Relaxed structures: Cmcm AgCuS(110) on Pbam Bi2Al4O9(001)

2 cells of AgCuS(110) on 1 of Bi2Al4O9(001), with [1-10] along [100]; the film is strained by −0.1% and −1.1% in the plane and +0.9% along its normal. The learned potential PET-MAD placed the film on the substrate, for up to three pairs of terminations. DFT then relaxed up to 6 Å on each side of the interface, with the rest of the substrate held and the rest of the film rigid, and the same atoms of each slab alone.

The interface (28 Ag, 32 Al, 16 Bi, 28 Cu, 72 O and 28 S atoms), relaxed in r2SCAN+rVV10:
204
Lattice="7.6954 0 0 0 8.1016 0 0 0 61.44" pbc="T T F"
O 4.895 3.66 6.972
O 6.647 7.711 6.972
Bi 4.872 1.595 7.093
Bi 6.675 5.645 7.097
O 6.567 1.714 8.394
O 3.259 2.251 8.36
O 4.977 5.763 8.394
O 0.592 6.307 8.36
Al 7.449 0.026 8.535
Al 4.092 4.074 8.534
O 1 0.72 9.666
O 2.845 4.769 9.664
Al 2.677 1.298 9.754
Al 1.171 5.353 9.754
Al 6.632 2.748 9.861
O 5.025 3.432 9.93
Al 4.911 6.797 9.862
O 6.516 7.486 9.93
O 0.109 4.003 9.998
O 3.732 8.045 10.004
Al 0.004 0.007 11.191
O 2.818 2.42 11.157
Al 3.842 4.057 11.191
O 1.028 6.472 11.158
O 6.767 1.679 11.27
O 4.777 5.726 11.27
O 1.102 0.554 12.646
Bi 5.132 1.337 12.646
Bi 1.285 2.713 12.646
O 4.949 3.496 12.646
O 2.746 4.605 12.646
Bi 6.411 5.388 12.646
Bi 2.563 6.764 12.646
O 6.594 7.547 12.646
Al 0 0 14.123
O 6.722 1.67 14.066
O 2.874 2.381 14.066
Al 3.848 4.051 14.123
O 4.821 5.721 14.066
O 0.974 6.432 14.066
O 3.848 0 15.484
O 1.058 0.706 15.484
Al 2.703 1.313 15.484
Al 6.551 2.737 15.484
O 4.905 3.345 15.484
O 0 4.051 15.484
O 2.79 4.757 15.484
Al 1.145 5.364 15.484
Al 4.992 6.788 15.484
O 6.638 7.396 15.484
Al 0 0 16.845
Al 3.848 4.051 16.845
O 6.722 1.67 16.901
O 2.874 2.381 16.901
O 4.821 5.721 16.901
O 0.974 6.432 16.901
O 1.102 0.554 18.322
Bi 5.132 1.337 18.322
Bi 1.285 2.713 18.322
O 4.949 3.496 18.322
O 2.746 4.605 18.322
Bi 6.411 5.388 18.322
Bi 2.563 6.764 18.322
O 6.594 7.547 18.322
O 6.722 1.67 19.743
O 2.874 2.381 19.743
O 4.821 5.721 19.743
O 0.974 6.432 19.743
Al 0 0 19.799
Al 3.848 4.051 19.799
O 3.848 0 21.16
O 1.058 0.706 21.16
Al 2.703 1.313 21.16
Al 6.551 2.737 21.16
O 4.905 3.345 21.16
O 0 4.051 21.16
O 2.79 4.757 21.16
Al 1.145 5.364 21.16
Al 4.992 6.788 21.16
O 6.638 7.396 21.16
Al 0 0 22.521
Al 3.848 4.051 22.521
O 6.722 1.67 22.578
O 2.874 2.381 22.578
O 4.821 5.721 22.578
O 0.974 6.432 22.578
O 1.088 0.549 23.995
Bi 5.122 1.319 23.991
Bi 1.308 2.699 24.013
O 4.965 3.487 24.004
O 2.756 4.603 23.982
Bi 6.418 5.376 23.977
Bi 2.529 6.748 24.038
O 6.579 7.538 24.012
O 2.93 2.366 25.383
Al 3.86 4.05 25.449
O 0.898 6.392 25.409
O 6.669 1.634 25.465
O 4.89 5.678 25.462
Al 7.678 8.093 25.473
O 3.927 0.012 26.72
O 1.164 0.647 26.745
O 2.69 4.72 26.725
Al 2.791 1.313 26.813
Al 6.503 2.7 26.895
O 4.861 3.335 26.926
O 7.684 3.993 26.902
Al 1.061 5.364 26.864
Al 5.035 6.774 26.884
O 6.696 7.377 26.952
Al 3.686 4.09 28.095
Al 0.205 8.09 28.14
O 2.745 2.418 28.226
O 6.952 1.683 28.281
O 4.552 5.773 28.26
O 1.094 6.429 28.302
Bi 0.902 2.635 29.334
Bi 2.936 6.704 29.493
O 1.061 0.564 29.669
O 2.927 4.527 29.703
Cu 2.959 3.687 31.359
Cu 6.987 6.477 31.739
S 4.874 6.56 31.811
S 1.422 6.283 31.897
Ag 0.727 0.599 32.095
Ag 0.426 4.167 32.571
Ag 5.293 4.232 32.555
Ag 3.533 0.218 33.002
S 6.748 2.172 33.044
S 2.92 2.584 33.182
Cu 5.507 6.528 33.992
Cu 1.633 6.441 34.102
Cu 0.883 2.246 34.379
Cu 4.85 2.278 34.358
S 7.355 6.4 35.235
S 3.545 6.377 35.258
Ag 2.335 4.315 35.818
Ag 6.119 4.36 35.82
Ag 2.331 0.329 35.898
Ag 6.254 0.387 35.86
S 1.091 2.339 36.593
S 4.938 2.339 36.593
Cu 3.5 6.39 37.468
Cu 7.347 6.39 37.468
Cu 3 2.339 37.778
Cu 6.848 2.339 37.778
S 1.561 6.39 38.653
S 5.409 6.39 38.653
Ag 0.386 0.315 39.336
Ag 4.234 0.315 39.336
Ag 0.385 4.364 39.337
Ag 4.233 4.364 39.337
S 3.055 2.339 40.02
S 6.903 2.339 40.02
Cu 1.617 6.39 40.894
Cu 5.464 6.39 40.894
Cu 1.117 2.339 41.205
Cu 4.965 2.339 41.205
S 3.526 6.39 42.08
S 7.374 6.39 42.08
Ag 2.351 0.315 42.762
Ag 6.199 0.315 42.762
Ag 2.35 4.364 42.763
Ag 6.198 4.364 42.763
S 1.173 2.339 43.446
S 5.02 2.339 43.446
Cu 3.582 6.39 44.321
Cu 7.429 6.39 44.321
Cu 3.082 2.339 44.632
Cu 6.93 2.339 44.632
S 1.643 6.39 45.506
S 5.491 6.39 45.506
Ag 0.468 0.315 46.189
Ag 4.316 0.315 46.189
Ag 0.467 4.364 46.19
Ag 4.315 4.364 46.19
S 3.138 2.339 46.873
S 6.985 2.339 46.873
Cu 1.699 6.39 47.748
Cu 5.547 6.39 47.748
Cu 1.199 2.339 48.059
Cu 5.047 2.339 48.059
S 3.608 6.39 48.933
S 7.456 6.39 48.933
Ag 2.339 0.273 49.657
Ag 6.187 0.273 49.657
Ag 2.342 4.406 49.663
Ag 6.19 4.406 49.663
S 1.167 2.34 50.296
S 5.015 2.34 50.296
Cu 3.654 6.39 51.163
Cu 7.502 6.39 51.163
Cu 3.07 2.335 51.445
Cu 6.918 2.335 51.445
S 1.718 6.393 52.415
S 5.566 6.393 52.415
Ag 0.363 0.227 52.945
Ag 4.211 0.227 52.945
Ag 0.372 4.452 52.943
Ag 4.22 4.452 52.943
S 3.215 2.345 53.715
S 7.063 2.345 53.715
Cu 1.291 2.322 54.478
Cu 5.139 2.322 54.478

The strained slab of Cmcm AgCuS(110) alone (28 Ag, 28 Cu and 28 S atoms), relaxed in r2SCAN+rVV10:
84
Lattice="7.6954 0 0 0 8.1016 0 0 0 36" pbc="T T F"
S 1.427 6.327 6.591
S 4.808 6.452 6.7
Cu 6.964 6.369 6.761
Ag 0.599 4.097 7.377
Cu 3.132 4.892 7.372
Ag 0.826 0.406 7.555
Ag 3.836 0.412 7.619
Ag 5.569 4.175 7.611
S 3.06 2.701 8.033
S 6.912 2.155 8.135
Cu 1.579 6.305 8.924
Cu 5.446 6.534 8.906
Cu 4.902 2.266 9.323
Cu 1.195 2.397 9.325
S 3.467 6.413 10.18
S 7.309 6.382 10.169
Ag 2.231 0.315 10.8
Ag 6.076 4.37 10.815
Ag 6.166 0.333 10.87
Ag 2.316 4.364 10.894
S 1.058 2.337 11.549
S 4.905 2.337 11.549
Cu 3.466 6.388 12.424
Cu 7.314 6.388 12.424
Cu 2.967 2.337 12.734
Cu 6.815 2.337 12.734
S 1.528 6.388 13.609
S 5.376 6.388 13.609
Ag 0.353 0.313 14.291
Ag 4.201 0.313 14.291
Ag 0.352 4.362 14.293
Ag 4.2 4.362 14.293
S 3.022 2.337 14.976
S 6.87 2.337 14.976
Cu 1.584 6.388 15.85
Cu 5.431 6.388 15.85
Cu 1.084 2.337 16.161
Cu 4.932 2.337 16.161
S 3.493 6.388 17.036
S 7.341 6.388 17.036
Ag 2.318 0.313 17.718
Ag 6.166 0.313 17.718
Ag 2.317 4.362 17.719
Ag 6.165 4.362 17.719
S 1.14 2.337 18.402
S 4.987 2.337 18.402
Cu 3.549 6.388 19.277
Cu 7.396 6.388 19.277
Cu 3.049 2.337 19.588
Cu 6.897 2.337 19.588
S 1.61 6.388 20.462
S 5.458 6.388 20.462
Ag 0.435 0.313 21.145
Ag 4.283 0.313 21.145
Ag 0.434 4.362 21.146
Ag 4.282 4.362 21.146
S 3.105 2.337 21.829
S 6.952 2.337 21.829
Cu 1.666 6.388 22.704
Cu 5.513 6.388 22.704
Cu 1.166 2.337 23.015
Cu 5.014 2.337 23.015
S 3.575 6.388 23.889
S 7.423 6.388 23.889
Ag 2.306 0.271 24.613
Ag 6.154 0.271 24.613
Ag 2.309 4.404 24.619
Ag 6.157 4.404 24.619
S 1.134 2.338 25.252
S 4.982 2.338 25.252
Cu 3.621 6.388 26.119
Cu 7.469 6.388 26.119
Cu 3.037 2.333 26.401
Cu 6.885 2.333 26.401
S 1.685 6.391 27.371
S 5.533 6.391 27.371
Ag 0.33 0.225 27.901
Ag 4.178 0.225 27.901
Ag 0.339 4.45 27.899
Ag 4.187 4.45 27.899
S 3.182 2.343 28.671
S 7.03 2.343 28.671
Cu 1.258 2.32 29.434
Cu 5.106 2.32 29.434
